Relaxed point defects in PtCuBe4 (F-43m)

Each is one defect in a periodic cell, named by the atoms that it adds and removes. Nearby atoms may have rearranged, and its site needn't be the most stable one. Unless it was free, the lattice is the bulk crystal's, which may come from another functional.

One interstitial H atom (Be16Cu4HPt4), relaxed in r2SCAN with the lattice free:
25
Lattice="0 0 -6.113 6.113 0 0 0 -6.113 0" pbc="T T T"
Be 5.374 -3.799 -5.362
Be 0.759 -2.301 -5.362
Be 3.884 -5.289 -5.31
Be 2.249 -0.811 -5.31
Cu 1.527 -4.567 -4.588
Cu 4.606 -1.533 -4.588
Be 5.374 -5.342 -3.819
Be 3.831 -3.799 -3.819
Be 2.302 -2.301 -3.819
Be 0.759 -0.758 -3.819
Pt 3.067 -6.107 -3.071
Pt 0.01 -3.05 -3.071
Be 0.759 -5.342 -2.322
Be 2.302 -3.799 -2.322
Be 3.831 -2.301 -2.322
Be 5.374 -0.758 -2.322
Cu 4.606 -4.567 -1.554
Cu 1.527 -1.533 -1.554
Be 2.249 -5.289 -0.832
Be 0.759 -3.799 -0.779
Be 5.374 -2.301 -0.779
Be 3.884 -0.811 -0.832
Pt 0.01 -6.107 -0.014
H 3.067 -6.107 -0.014
Pt 3.067 -3.05 -0.014
